Relaxed surfaces of Mn2MoO5 (I41/amd)

Miller indices refer to the conventional cell with roughly a = 6.0 Å, c = 12.6 Å. A slab's termination, or an adsorbate's site, needn't be the most stable one. Unless it was free, the lattice is the bulk crystal's, which may come from another functional.

A (001) slab (8 Mn, 4 Mo and 20 O atoms), relaxed in r2SCAN+U with the first 16 atoms held:
32
Lattice="5.9494 0 0 0 5.9494 0 0 0 28.3752" pbc="T T F"
Mo 0 1.487 11.464
O 2.975 4.462 11.464
O 0 0.005 12.432
O 0 2.969 12.432
Mn 1.487 4.462 13.068
Mn 4.462 4.462 13.068
O 2.975 0.005 13.704
O 2.975 2.969 13.704
Mo 2.975 1.487 14.671
O 0 4.462 14.671
O 1.493 1.487 15.639
O 4.457 1.487 15.639
Mn 0 0 16.275
Mn 0 2.975 16.275
O 1.493 4.462 16.911
O 4.457 4.462 16.911
O 0 3.071 7.162
O 0 5.853 7.162
Mo 0 4.462 8.128
O 1.55 4.462 9.189
O 4.4 4.462 9.189
Mn 2.975 3.106 9.957
Mn 2.975 5.818 9.957
O 1.514 1.487 10.5
O 4.436 1.487 10.5
Mo 2.975 4.462 17.872
O 0 1.487 18.241
O 2.975 0.007 18.781
O 2.975 2.968 18.781
Mn 1.551 1.487 19.598
Mn 4.398 1.487 19.598
O 2.975 1.487 20.826

A (112) slab (12 Mn, 6 Mo and 30 O atoms), relaxed in r2SCAN+U with the first 18 atoms held:
48
Lattice="7.6705 0 0 0 8.4138 0 0 0 25.1332" pbc="T T F"
Mn 1.528 0 10.808
Mn 5.363 4.207 10.808
O 2.058 6.307 11.16
O 5.893 6.314 11.16
O 3.676 4.211 12.221
O 7.511 8.41 12.221
O 2.292 1.052 12.567
Mn 0.374 2.103 12.567
Mn 4.21 2.103 12.567
O 6.127 3.155 12.567
Mo 2.292 5.259 12.567
Mo 6.127 7.362 12.567
O 0.908 4.211 12.912
O 4.743 8.41 12.912
O 2.526 6.307 13.973
O 6.361 6.314 13.973
Mn 3.056 0 14.325
Mn 6.891 4.207 14.325
O 0.316 2.071 7.504
O 4.034 1.949 7.556
Mn 0.214 0.164 7.987
O 5.879 0.031 8.62
O 1.988 4.101 8.76
O 0.607 6.943 8.837
Mo 4.395 1.049 8.942
Mo 0.594 3.09 8.949
Mn 6.26 6.289 9.017
Mn 2.646 6.087 9.057
O 4.489 5.478 9.215
O 6.903 4.16 9.317
O 3.002 8.362 9.298
O 0.769 1.949 10.328
O 4.63 2.139 10.344
O 3.815 1.949 14.804
O 7.623 2.139 14.789
O 5.351 4.16 15.816
O 1.581 8.362 15.834
O 0.094 5.478 15.918
Mn 1.937 6.087 16.076
Mn 5.993 6.29 16.116
Mo 0.189 1.049 16.191
Mo 3.989 3.091 16.184
O 3.976 6.945 16.296
O 2.594 4.102 16.371
O 6.375 0.032 16.514
Mn 4.369 0.165 17.148
O 0.551 1.95 17.576
O 4.266 2.072 17.629

A (111) slab (24 Mn, 12 Mo and 60 O atoms), relaxed in r2SCAN+U with the first 42 atoms held:
96
Lattice="8.4138 0 0 -4.2069 13.5 0 0 0 28.3692" pbc="T T F"
O -1.052 3.588 11.787
Mo 3.155 3.588 11.787
O 0.004 1.131 12.092
O 2.1 7.883 12.085
Mn 6.31 1.736 12.287
Mn 4.207 8.486 12.287
O 4.203 2.342 12.481
O -2.1 9.09 12.489
Mo -3.155 13.385 12.786
O 1.052 13.385 12.786
O 2.107 4.18 13.084
O -0.004 10.928 13.091
Mn 0 4.784 13.286
Mn 2.103 11.534 13.286
O 6.307 5.387 13.488
O 4.211 12.139 13.481
Mo -1.052 9.682 13.786
O 3.155 9.682 13.786
O 2.1 0.478 14.084
O 4.211 7.225 14.091
Mn 4.207 1.081 14.285
Mn 2.103 7.831 14.285
O 6.314 1.684 14.487
O -0.004 8.436 14.48
O 1.052 5.979 14.785
Mo 5.259 5.979 14.785
O -0.004 3.523 15.09
O -2.1 10.275 15.083
Mn 2.103 4.128 15.285
Mn 4.207 10.878 15.285
O 4.211 4.734 15.48
O 2.1 11.481 15.487
O 3.155 2.277 15.785
Mo 7.362 2.277 15.785
O 6.307 6.572 16.082
O 0.004 13.32 16.089
Mn 2.103 0.425 16.284
Mn 0 7.175 16.284
O -0.004 1.031 16.479
O 2.107 7.779 16.486
O -3.155 12.074 16.784
Mo 1.052 12.074 16.784
O 5.948 0.655 7.476
Mn 7.759 0.241 8.153
O 4.324 2.829 8.529
O 2.095 9.735 8.538
O 4.005 11.828 8.792
Mo 5.061 1.331 8.89
O 0.802 0.88 9.151
Mn -2.286 12.674 9.419
O 2.169 6.549 9.501
O 3.912 0.134 9.557
Mo 3.039 10.575 9.664
Mn 4.098 6.586 9.805
O -1.334 11.014 9.933
O 6.374 1.568 10.111
O 0.041 8.449 10.124
Mn -1.907 9.181 10.269
Mn 0.087 2.35 10.379
O 4.208 9.402 10.418
O 5.764 7.116 10.502
O 2.067 2.98 10.581
Mo 1.091 7.23 10.759
O 2.012 11.318 10.936
O 4.203 4.908 11.129
Mn 0.012 12.156 11.205
Mn 6.399 5.306 11.285
O 0.059 5.99 11.496
O -2.073 12.805 11.554
O 4.341 9.49 16.989
O 6.289 2.915 17.077
Mn 4.196 3.267 17.124
Mn -2.025 10.145 17.239
O -0.031 10.855 17.348
O 2.439 4.568 17.367
O -1.238 8.387 17.617
Mo 3.253 8.308 17.768
O 0.155 6.096 18.161
O 2.089 12.623 18.158
Mn 4.221 13.244 18.157
Mn -1.968 6.742 18.354
O 4.273 6.941 18.447
O 1.936 0.689 18.516
Mo 1.355 4.934 18.732
O 2.418 9.082 19.028
O 0.517 3.45 19.125
O 3.754 2.935 19.199
Mn 6.929 3.076 19.229
O 6.099 4.88 19.283
O 7.423 1.173 19.409
Mn 4.257 5.145 19.688
Mn 5.893 0.239 19.865
Mo 2.831 1.484 19.853
O 2.33 5.486 20.113
O 4.057 0.304 20.429
O 1.851 1.866 21.174
